Relaxed crystal structures

CuIrO2 (R-3m), relaxed in r2SCAN+U:
{"group": "R-3m", "cell": {"a": 3.19, "c": 16.711}, "sites": [["Cu", "3a", 0, 0, 0], ["Ir", "3b", 0, 0, 0.5], ["O", "6c", 0, 0, 0.1108]]}

CuPdO2 (I41/amd), relaxed in r2SCAN+U:
{"group": "I4_1/amd", "origin": 2, "cell": {"a": 5.952, "c": 10.553}, "sites": [["Pd", "8c", 0, 0, 0], ["Cu", "8d", 0, 0, 0.5], ["O", "8e", 0, 0.25, 0.1299], ["O", "4b", 0, 0.25, 0.375], ["O", "4a", 0, 0.75, 0.125]]}

CuPd3O4 (Pmna), relaxed in HSE06:
{"group": "Pmna", "cell": {"a": 5.258, "b": 8.534, "c": 4.271}, "sites": [["Cu", "2a", 0, 0, 0], ["Pd", "4h", 0, 0.2436, 0.497], ["Pd", "2d", 0, 0.5, 0], ["O", "4g", 0.25, 0.1156, 0.25], ["O", "4g", 0.25, 0.6287, 0.25]]}

CuPd3O4 (P2/m), relaxed in r2SCAN+U:
{"group": "P2/m", "cell": {"a": 5.297, "b": 2.954, "c": 6.246, "beta": 104.63}, "sites": [["Pd", "1a", 0, 0, 0], ["Pd", "1e", 0.5, 0.5, 0], ["Pd", "1f", 0, 0.5, 0.5], ["Cu", "1g", 0.5, 0, 0.5], ["O", "2m", 0.0988, 0, 0.3216], ["O", "2n", 0.6157, 0.5, 0.3321]]}
